Relaxed point defects in Sc3Zr2N4 (C2/m)

Each is one defect in a periodic cell, named by the atoms that it adds and removes. Nearby atoms may have rearranged, and its site needn't be the most stable one. Unless it was free, the lattice is the bulk crystal's, which may come from another functional.

One N vacancy (N31Sc24Zr16), relaxed in r2SCAN:
71
Lattice="3.9152 -6.4569 -6.8377 -3.9152 -6.4569 6.8377 -2.8512 0 -13.6251" pbc="T T T"
Sc 0.08 -6.457 -14.931
N -1.392 -8.068 -14.324
N -1.392 -4.846 -14.324
Sc -2.842 -9.697 -13.625
Sc -2.842 -3.216 -13.625
N 1.025 -6.457 -12.939
Sc -0.456 -8.06 -12.345
Sc -0.456 -4.854 -12.345
N -1.853 -9.68 -11.618
N -1.88 -6.457 -11.6
N -1.853 -3.234 -11.618
Zr -3.247 -8.099 -10.966
Zr 2.097 -6.457 -10.975
Zr -3.247 -4.814 -10.966
Zr -3.309 -11.266 -10.941
Zr -3.309 -1.648 -10.941
Zr -1.025 -9.707 -9.494
Zr -1.031 -6.457 -9.474
Zr -1.025 -3.207 -9.494
N -2.395 -11.305 -8.83
N -2.391 -8.061 -8.831
N 2.941 -6.457 -8.834
N -2.391 -4.853 -8.831
N -2.395 -1.609 -8.83
Sc -3.82 -9.689 -8.111
Sc 1.523 -8.071 -8.132
Sc -3.828 -6.457 -8.089
Sc 1.523 -4.843 -8.132
Sc -3.82 -3.225 -8.111
N 0.03 -9.685 -7.514
N -5.299 -8.064 -7.479
N 0.026 -6.457 -7.511
N -5.299 -4.85 -7.479
N 0.03 -3.229 -7.514
Sc 3.878 -6.457 -6.888
Sc -1.428 -11.296 -6.802
Sc -1.412 -8.078 -6.821
Sc -1.412 -4.835 -6.821
Sc -1.428 -1.618 -6.802
N -2.883 -9.688 -6.115
N 2.46 -8.064 -6.13
N -2.92 -6.457 -6.089
N 2.46 -4.849 -6.13
N -2.883 -3.226 -6.115
Sc 0.967 -9.682 -5.535
Sc -4.32 -8.144 -5.525
Sc 0.962 -6.457 -5.528
Sc -4.32 -4.769 -5.525
Sc 0.967 -3.232 -5.535
N -0.439 -11.295 -4.801
N -0.458 -8.069 -4.791
N -0.458 -4.845 -4.791
N -0.439 -1.619 -4.801
Zr -1.822 -9.696 -4.141
Zr -1.858 -6.457 -4.141
Zr -1.822 -3.218 -4.141
Zr 0.407 -11.298 -2.676
Zr 0.399 -8.075 -2.661
Zr 0.399 -4.838 -2.661
Zr 0.407 -1.616 -2.676
Zr -4.954 -6.457 -2.573
N -0.975 -9.684 -2.018
N -0.982 -6.457 -2.021
N -0.975 -3.23 -2.018
Sc -2.389 -8.081 -1.276
Sc -2.389 -4.833 -1.276
N -3.897 -6.457 -0.68
Sc -0.004 -6.457 0.003
N -1.46 -8.072 0.703
N -1.46 -4.842 0.703
Sc -2.947 -6.457 1.312
